Relaxed point defects in ReW2Si6 (C2/m)

Each is one defect in a periodic cell, named by the atoms that it adds and removes. Nearby atoms may have rearranged, and its site needn't be the most stable one. Unless it was free, the lattice is the bulk crystal's, which may come from another functional.

One interstitial H atom (HRe5Si30W10), relaxed in r2SCAN with the lattice free:
46
Lattice="2.2622 -2.2642 7.8038 4.526 6.8001 3.9036 -6.7972 6.8022 0.0059" pbc="T T T"
Si 0.006 2.248 1.282
Si -2.253 4.524 1.295
Si -4.524 6.788 1.292
Si 0.01 4.51 2.594
Si -2.264 6.782 2.587
Si -4.537 9.051 2.582
W 0.005 2.251 3.884
Re -2.26 4.523 3.884
W 2.273 4.519 3.892
W -4.521 6.787 3.894
W 0 6.783 3.875
Re -2.259 9.053 3.883
Si 2.291 2.245 5.162
Si 0.003 4.539 5.182
Si -2.267 6.784 5.184
Si 2.267 6.78 5.178
Si -0.002 9.043 5.209
Si -2.27 11.32 5.187
Si 0.098 2.347 6.443
Si 2.275 -0.022 6.484
Si -2.265 4.525 6.498
Si 2.277 4.526 6.486
Si -0.003 6.784 6.482
Si 4.53 6.783 6.495
Si 2.272 9.044 6.496
Si -2.264 9.052 6.499
Si -0.008 11.319 6.487
Re 2.267 2.245 7.783
W 0.002 4.519 7.795
W 4.527 4.512 7.777
W -2.27 6.787 7.78
Re 2.259 6.776 7.797
W 0.001 9.056 7.796
Si 4.542 2.252 9.092
Si 2.268 4.488 9.073
Si -0.029 6.796 9.069
Si 4.55 6.768 9.079
Si 2.248 9.072 9.072
Si -0.002 11.32 9.082
Si 4.528 4.513 10.381
Si 2.166 6.69 10.353
Si -0.001 9.058 10.394
H 3.394 7.914 10.815
W 4.54 6.778 11.704
W 2.253 9.06 11.69
Re -0.002 11.32 11.691
